Relaxed structures from a DFT study of these cases:
- MoCl5 adsorbed on a full inhibitor layer of acetylacetone (enol) (bound by Hacac → C5H7O2* + ½ H2; 2.7 per nm²) on bare Co(0001)
- the reaction MoCl5 → MoCl4* + Cl* at a full inhibitor layer of acetylacetone (enol) (bound by Hacac → C5H7O2* + ½ H2; 2.7 per nm²) on bare Co(0001)
- the reaction [C5H7O2]* + MoCl5 → Cl* + [C5H7O2]MoCl4* at a full inhibitor layer of acetylacetone (enol) (bound by Hacac → C5H7O2* + ½ H2; 2.7 per nm²) on bare Co(0001)
- the reaction MoCl5 → MoCl5* (between the inhibitors) at a full inhibitor layer of acetylacetone (enol) (bound by Hacac → C5H7O2* + ½ H2; 2.7 per nm²) on bare Co(0001)
- MoCl5 adsorbed on a full inhibitor layer of acetylacetone (enol) (bound by Hacac → C5H7O2* + ½ H2; 2.7 per nm²), less one molecule per cell, on bare Co(0001)
- the reaction MoCl5 → MoCl4* + Cl* at a full inhibitor layer of acetylacetone (enol) (bound by Hacac → C5H7O2* + ½ H2; 2.7 per nm²), less one molecule per cell, on bare Co(0001)

They can include metastable forms and reference structures, such as a clean host or a free molecule. Learned potentials proposed many of the starting structures, and made any amorphous part.

A slab (C15Cl5Co112H21MoO6, net moment 203.5 μB), relaxed in r2SCAN+rVV10 with the first 56 atoms held:
160
Lattice="13.0347 0 0 -6.5174 11.2884 0 0 0 22.5" pbc="T T F"
Co 3.724 0.537 6
Co 10.242 0.537 6
Co -0.466 1.344 6
Co 6.052 1.344 6
Co 1.862 2.15 6
Co 8.38 2.15 6
Co 4.19 2.957 6
Co 10.707 2.957 6
Co 0 3.763 6
Co 6.517 3.763 6
Co 2.328 4.569 6
Co 8.845 4.569 6
Co -1.862 5.375 6
Co 4.655 5.375 6
Co 0.465 6.182 6
Co 6.983 6.182 6
Co -3.724 6.988 6
Co 2.793 6.988 6
Co -1.397 7.794 6
Co 5.121 7.794 6
Co 0.931 8.601 6
Co 7.448 8.601 6
Co -3.259 9.407 6
Co 3.259 9.407 6
Co -0.931 10.213 6
Co 5.586 10.213 6
Co -5.121 11.02 6
Co 1.397 11.02 6
Co 5.121 0.269 8.001
Co 11.638 0.269 8.001
Co 0.931 1.075 8.001
Co 7.448 1.075 8.001
Co 3.259 1.881 8.001
Co 9.776 1.881 8.001
Co -0.931 2.688 8.001
Co 5.586 2.688 8.001
Co 1.397 3.494 8.001
Co 7.914 3.494 8.001
Co 3.724 4.3 8.001
Co 10.242 4.3 8.001
Co -0.465 5.107 8.001
Co 6.052 5.107 8.001
Co 1.862 5.913 8.001
Co 8.38 5.913 8.001
Co -2.328 6.719 8.001
Co 4.19 6.719 8.001
Co 0 7.526 8.001
Co 6.517 7.526 8.001
Co -4.19 8.332 8.001
Co 2.328 8.332 8.001
Co -1.862 9.138 8.001
Co 4.655 9.138 8.001
Co 0.466 9.945 8.001
Co 6.983 9.945 8.001
Co -3.724 10.751 8.001
Co 2.793 10.751 8.001
Co -0.465 1.354 10.049
Co 1.901 2.152 10.045
Co 0.01 3.767 10.03
Co 6.515 3.759 10.042
Co 2.35 4.58 10.036
Co 8.857 4.589 10.027
Co -1.844 5.371 10.046
Co -3.717 7.005 10.019
Co -1.368 7.786 10.041
Co -3.259 9.421 10.02
Co 3.251 9.393 10.049
Co -0.925 10.243 10.047
Co -5.111 11.012 10.048
Co 1.404 11.012 10.038
Co 3.75 0.561 10.099
Co 10.278 0.556 10.103
Co 6.068 1.359 10.071
Co 8.42 2.159 10.067
Co 4.214 2.954 10.107
Co 10.712 2.963 10.079
Co 4.658 5.391 10.058
Co 0.496 6.186 10.118
Co 6.985 6.224 10.062
Co 2.807 7.005 10.078
Co 5.145 7.801 10.086
Co 0.932 8.581 10.095
Co 7.429 8.612 10.096
Co 5.608 10.229 10.091
Co 0.93 1.098 11.916
Co 1.39 3.506 11.907
Co 7.923 3.542 11.927
Co 6.106 5.133 11.934
Co -2.392 6.719 11.921
Co -4.181 8.334 11.946
Co -1.887 9.118 11.898
Co 2.809 10.741 11.95
Co 7.502 1.082 11.958
Co -0.903 2.7 11.979
Co 3.77 4.334 12
Co 10.211 4.334 11.995
Co -0.505 5.1 11.999
Co 8.372 5.931 11.954
Co 4.207 6.698 12.02
Co 4.613 9.177 11.966
Co 0.459 9.936 11.956
Co -3.706 10.718 11.975
Co 5.209 0.237 12.08
Co 11.695 0.25 12.06
Co 3.202 1.917 12.125
Co 9.758 1.876 12.149
Co 5.691 2.687 12.101
Co 1.94 5.847 12.056
Co 2.319 8.3 12.084
Co 7.057 9.998 12.101
Co -0.133 7.498 12.157
Co 6.552 7.562 12.185
O 3.58 0.451 13.499
O 4.086 3.128 13.583
O 4.943 8.093 13.585
O 0.75 8.642 13.59
O -0.104 6.049 13.663
C 1.167 5.714 13.946
Cl 8.938 0.435 13.988
Cl 10.919 3.179 13.959
C 2.176 6.768 13.975
C 4.789 0.273 14.058
C 5.664 1.404 14.132
C 5.289 2.784 14.08
C 6.963 9.279 14.099
O 5.388 11.194 14.079
C 1.799 8.14 14.207
C 6.111 8.125 14.21
C 6.631 10.687 14.166
H 0.766 3.674 14.49
H 6.012 4.748 14.451
H 3.085 6.487 14.5
H -5.099 9.09 14.548
H 6.605 1.221 14.638
H 1.112 1.268 14.589
H -2.03 9.497 14.553
C 1.347 4.529 14.845
C 1.082 0.234 14.944
C 5.992 3.775 14.943
H 2.394 4.245 14.935
H -4.437 11.106 14.923
C -1.567 10.394 14.974
H 7.016 3.461 15.157
H -0.515 10.192 15.164
H 5.569 6.409 15.349
H 3.425 9.037 15.267
H 7.299 6.819 15.448
C 6.288 7.222 15.385
C 2.36 8.839 15.387
Mo 10.873 1.133 15.571
H 1.856 9.781 15.576
H 0.95 4.774 15.837
H 5.458 3.874 15.897
H -2.054 10.62 15.931
H 0.728 0.264 15.98
H 6.099 7.813 16.29
H 2.259 8.198 16.267
Cl 9.068 2.096 16.736
Cl -0.586 2.347 16.784
Cl 4.623 10.55 16.959
